Relaxed structures: F-43m InP(110) on Fm-3m SrF2(110)

3 cells of InP(110) on 3 of SrF2(110), with [1-1-2] along [1-1-2]; the film is strained by −1.9% and −1.9% in the plane and +1.6% along its normal. The learned potential PET-MAD placed the film on the substrate, for up to three pairs of terminations. DFT then relaxed up to 6 Å on each side of the interface, with the rest of the substrate held and the rest of the film rigid, and the same atoms of each slab alone.

The interface (54 F, 33 In, 33 P and 27 Sr atoms), relaxed in r2SCAN+rVV10:
147
Lattice="4.0827 5.7739 0 -8.1655 5.7739 0 0 0 53.76" pbc="T T F"
F -6.123 4.419 6.603
F -2.04 4.419 6.603
F 2.042 4.419 6.603
F -6.123 7.128 6.611
F -2.04 7.128 6.611
F 2.042 7.128 6.611
Sr 0 0 6.739
Sr -4.083 5.774 6.739
Sr 0 5.774 6.739
Sr -2.042 2.887 8.563
Sr 2.04 2.887 8.563
F -4.082 4.326 8.649
F 0.001 4.326 8.649
Sr -2.042 8.661 8.563
F -4.082 10.1 8.649
F 0.001 1.447 8.651
F -4.082 7.221 8.651
F 0.001 7.221 8.651
Sr -0.001 0 10.687
F -2.041 1.446 10.653
F -2.041 4.326 10.652
F 2.042 4.326 10.652
Sr -4.083 5.774 10.687
Sr -0.001 5.774 10.687
F -6.124 7.22 10.653
F -2.041 7.22 10.653
F -2.041 10.1 10.652
F 0 1.444 12.708
Sr -2.041 2.887 12.708
Sr 2.041 2.887 12.708
F -4.083 4.33 12.708
F 0 4.33 12.708
F -4.083 7.217 12.708
F 0 7.217 12.708
Sr -2.041 8.661 12.708
F -4.083 10.104 12.708
Sr 0 0 14.75
F -2.041 1.444 14.75
F -6.124 4.33 14.75
F -2.041 4.33 14.75
F 2.041 4.33 14.75
Sr -4.083 5.774 14.75
Sr 0 5.774 14.75
F -6.124 7.217 14.75
F -2.041 7.217 14.75
F 0 1.444 16.791
Sr -2.041 2.887 16.791
Sr 2.041 2.887 16.791
F -4.083 4.33 16.791
F 0 4.33 16.791
F -4.083 7.217 16.791
F 0 7.217 16.791
Sr -2.041 8.661 16.791
F -4.083 10.104 16.791
F -2.003 1.417 18.819
F -1.997 4.333 18.82
F 2.049 4.285 18.831
F -6.16 4.363 18.83
Sr -4.058 5.769 18.831
Sr -0.004 5.793 18.81
F -6.139 7.197 18.813
F -2.073 7.253 18.84
Sr 4.065 5.754 18.867
F -0.046 7.28 20.745
F -3.998 4.311 20.808
Sr -6.144 8.559 20.783
Sr -2.005 2.848 20.869
F 0.141 4.316 20.866
F -4.119 7.242 20.882
Sr -2.056 8.816 20.904
F 0.092 1.384 20.989
F -4.331 10.09 21.033
F -6.135 5.145 22.298
F 1.981 6.989 22.612
F -1.96 4.343 22.722
Sr -0.095 5.857 22.742
F -1.99 7.316 22.736
Sr -3.853 5.772 22.845
Sr 3.906 5.695 23.084
F 1.766 4.627 23.956
F -5.082 7.182 24.256
P 0.041 2 25.545
P -2.557 9.859 25.491
P -1.251 5.882 25.622
In 0.772 4.354 25.925
In -6.018 6.497 26.035
In -0.767 8.265 26.15
In -3.708 9.406 27.742
In -1.071 1.615 27.767
P 2.313 4.962 27.832
In -2.404 5.483 27.848
P -3.14 3.071 27.892
P -4.433 6.983 27.912
P 0.239 2.092 29.927
P -2.458 9.831 29.943
In 1.002 4.501 29.967
P -1.072 5.95 29.968
In -5.814 6.477 29.979
In -0.396 8.383 30.004
In -1.043 1.649 32.077
P -3.118 3.08 32.077
P 2.326 5.004 32.077
In -2.404 5.498 32.077
P -4.479 6.929 32.077
In -3.765 9.347 32.077
P 0.284 2.117 34.191
In 0.998 4.536 34.191
P -1.077 5.967 34.191
In -5.806 6.46 34.191
In -0.363 8.385 34.191
P -2.438 9.816 34.191
In -1.043 1.649 36.305
P -3.118 3.08 36.304
P 2.326 5.004 36.304
In -2.404 5.498 36.305
P -4.479 6.929 36.304
In -3.765 9.347 36.305
P 0.284 2.117 38.418
In 0.998 4.536 38.418
P -1.077 5.967 38.418
In -5.806 6.46 38.418
In -0.363 8.385 38.418
P -2.438 9.816 38.418
In -1.043 1.649 40.532
P -3.118 3.08 40.531
P 2.326 5.004 40.531
In -2.404 5.498 40.532
P -4.479 6.929 40.531
In -3.765 9.347 40.532
In 0.978 4.527 42.609
In -5.827 6.452 42.609
In -0.383 8.377 42.609
P 0.255 2.105 42.668
P -1.105 5.954 42.668
P -2.466 9.804 42.668
P -3.122 3.073 44.725
P 2.322 4.997 44.725
P -4.483 6.922 44.725
In -1.047 1.642 44.839
In -2.407 5.491 44.839
In -3.768 9.341 44.839
In 0.604 4.394 46.435
In -6.201 6.318 46.435
In -0.757 8.243 46.435
P 0.103 2.049 47.107
P -1.258 5.899 47.107
P -2.619 9.748 47.107

The strained slab of F-43m InP(110) alone (33 In and 33 P atoms), relaxed in r2SCAN+rVV10:
66
Lattice="4.0827 5.7739 0 -8.1655 5.7739 0 0 0 35.84" pbc="T T F"
P 0.086 2.035 7.107
P -1.275 5.885 7.107
P -2.636 9.734 7.107
In 0.598 4.382 7.778
In -6.206 6.306 7.778
In -0.763 8.231 7.778
In -1.044 1.637 9.372
In -2.405 5.486 9.372
In -3.766 9.336 9.372
P -3.127 3.066 9.499
P 2.317 4.99 9.499
P -4.488 6.915 9.499
P 0.246 2.092 11.551
In 0.971 4.514 11.61
P -1.115 5.941 11.551
In -5.833 6.438 11.61
In -0.39 8.363 11.61
P -2.476 9.79 11.551
In -1.051 1.636 13.693
P -3.126 3.067 13.693
P 2.318 4.991 13.693
In -2.412 5.485 13.693
P -4.487 6.916 13.693
In -3.772 9.334 13.693
P 0.277 2.104 15.806
In 0.991 4.523 15.807
P -1.084 5.954 15.806
In -5.814 6.447 15.807
In -0.37 8.372 15.807
P -2.445 9.803 15.806
In -1.051 1.636 17.92
P -3.126 3.067 17.92
P 2.318 4.991 17.92
In -2.412 5.485 17.92
P -4.487 6.916 17.92
In -3.772 9.334 17.92
P 0.277 2.104 20.033
In 0.991 4.523 20.034
P -1.084 5.954 20.033
In -5.814 6.447 20.034
In -0.37 8.372 20.034
P -2.445 9.803 20.033
In -1.051 1.636 22.147
P -3.126 3.067 22.147
P 2.318 4.991 22.147
In -2.412 5.485 22.147
P -4.487 6.916 22.147
In -3.772 9.334 22.147
In 0.97 4.514 24.225
In -5.834 6.439 24.225
In -0.391 8.364 24.225
P 0.248 2.092 24.284
P -1.113 5.942 24.284
P -2.474 9.791 24.284
P -3.129 3.06 26.341
P 2.314 4.984 26.341
P -4.49 6.909 26.341
In -1.054 1.629 26.455
In -2.415 5.478 26.455
In -3.776 9.328 26.455
In 0.596 4.381 28.051
In -6.208 6.305 28.051
In -0.765 8.23 28.051
P 0.095 2.036 28.723
P -1.266 5.886 28.723
P -2.627 9.735 28.723
